Relaxed structures: I4/mmm In(001) on P42/mnm RuO2(100)

4 cells of In(001) on 3 of RuO2(100), with [110] along [010]; the film is strained by −0.2% and −4.5% in the plane and +5.2% along its normal. The learned potential PET-MAD placed the film on the substrate, for up to three pairs of terminations. DFT then relaxed up to 6 Å on each side of the interface, with the rest of the substrate held and the rest of the film rigid, and the same atoms of each slab alone.

The interface (20 In, 36 O and 18 Ru atoms), relaxed in r2SCAN+rVV10:
74
Lattice="0 4.4686 0 -9.3307 0 0 0 0 38.4" pbc="T T F"
O -6.221 1.589 7.053
O -3.111 1.589 7.053
O -0.001 1.589 7.053
Ru -7.776 2.157 7.981
Ru -4.666 2.157 7.981
Ru -1.556 2.157 7.981
O -9.329 3.132 8.826
O -6.219 3.132 8.826
O -3.109 3.132 8.826
O -7.775 0.871 9.353
O -4.665 0.871 9.353
O -1.555 0.871 9.353
Ru -6.22 0.006 10.222
Ru -3.11 0.006 10.222
Ru 0 0.006 10.222
O -7.775 3.604 11.091
O -4.665 3.604 11.091
O -1.554 3.604 11.091
O -6.22 1.369 11.601
O -3.11 1.369 11.601
O 0.001 1.369 11.601
Ru -7.776 2.234 12.465
Ru -4.665 2.234 12.465
Ru -1.555 2.234 12.465
O -6.221 3.104 13.334
O -3.11 3.104 13.334
O 0 3.104 13.334
O -7.776 0.869 13.83
O -4.665 0.869 13.83
O -1.555 0.869 13.83
Ru -3.11 0.004 14.695
Ru -6.22 4.467 14.691
Ru 0 4.467 14.691
O -7.775 3.593 15.564
O -4.666 3.601 15.556
O -1.554 3.6 15.557
O -6.215 1.357 16.065
O -3.11 1.364 16.067
O -0.005 1.357 16.066
Ru -7.775 2.236 16.934
Ru -4.665 2.249 16.936
Ru -1.555 2.248 16.937
O -9.321 3.079 17.795
O -6.229 3.079 17.794
O -3.11 3.098 17.797
O -7.774 0.864 18.305
O -4.681 0.907 18.336
O -1.539 0.904 18.337
Ru -3.111 0.051 19.135
Ru -6.19 4.439 19.149
Ru -0.026 4.439 19.149
O -7.773 3.584 20.079
O -4.595 3.643 20.295
O -1.625 3.647 20.293
In -7.773 1.655 20.771
In -3.106 2.163 20.771
In -5.365 0.444 21.933
In -0.846 0.442 21.935
In -3.104 0.621 24.013
In -7.767 0.564 24.072
In -5.476 2.809 24.107
In -0.725 2.808 24.11
In -5.434 0.626 26.519
In -0.768 0.626 26.519
In -7.766 2.861 26.519
In -3.101 2.861 26.519
In -7.768 0.621 28.953
In -3.102 0.621 28.953
In -5.435 2.855 28.953
In -0.769 2.855 28.953
In -5.435 0.623 31.396
In -0.77 0.623 31.396
In -7.768 2.858 31.396
In -3.103 2.858 31.396

The slab of P42/mnm RuO2(100) alone (36 O and 18 Ru atoms), relaxed in r2SCAN+rVV10:
54
Lattice="0 4.4686 0 -9.3307 0 0 0 0 26.88" pbc="T T F"
O -6.221 1.589 6.915
O -3.111 1.589 6.915
O -0.001 1.589 6.915
Ru -7.776 2.157 7.843
Ru -4.666 2.157 7.843
Ru -1.556 2.157 7.843
O -9.329 3.132 8.688
O -6.219 3.132 8.688
O -3.109 3.132 8.688
O -7.775 0.871 9.215
O -4.665 0.871 9.215
O -1.555 0.871 9.215
Ru -6.22 0.006 10.084
Ru -3.11 0.006 10.084
Ru 0 0.006 10.084
O -7.775 3.604 10.952
O -4.665 3.604 10.952
O -1.554 3.604 10.952
O -6.22 1.369 11.463
O -3.11 1.369 11.463
O 0.001 1.369 11.463
Ru -7.776 2.234 12.327
Ru -4.665 2.234 12.327
Ru -1.555 2.234 12.327
O -6.221 3.104 13.196
O -3.11 3.104 13.196
O 0 3.104 13.196
O -7.776 0.869 13.692
O -4.665 0.869 13.692
O -1.555 0.869 13.692
Ru -6.22 4.463 14.553
Ru -3.11 4.464 14.553
Ru 0 4.463 14.553
O -7.776 3.593 15.42
O -4.665 3.593 15.42
O -1.555 3.593 15.42
O -6.22 1.363 15.931
O -3.11 1.363 15.931
O 0 1.363 15.931
Ru -7.776 2.246 16.795
Ru -4.665 2.246 16.795
Ru -1.555 2.246 16.795
O -6.22 3.113 17.661
O -3.11 3.112 17.66
O 0 3.112 17.66
O -7.776 0.919 18.187
O -4.665 0.919 18.187
O -1.555 0.919 18.187
Ru -6.22 4.404 19.035
Ru -3.11 4.404 19.035
Ru 0 4.404 19.035
O -7.776 3.874 19.981
O -4.665 3.874 19.981
O -1.555 3.874 19.981

The strained slab of I4/mmm In(001) alone (20 In atoms), relaxed in r2SCAN+rVV10:
20
Lattice="0 4.4686 0 -9.3307 0 0 0 0 23.04" pbc="T T F"
In -5.438 0.536 6.648
In -3.101 2.777 6.649
In -0.773 0.533 6.66
In -7.774 2.762 6.658
In -7.776 0.526 9.095
In -3.12 0.534 9.092
In -5.444 2.768 9.094
In -0.783 2.765 9.104
In -5.436 0.536 11.515
In -0.77 0.536 11.515
In -7.769 2.77 11.515
In -3.103 2.77 11.515
In -7.769 0.53 13.949
In -3.104 0.53 13.949
In -5.437 2.764 13.949
In -0.771 2.764 13.949
In -5.437 0.532 16.392
In -0.772 0.532 16.392
In -7.77 2.767 16.392
In -3.105 2.767 16.392
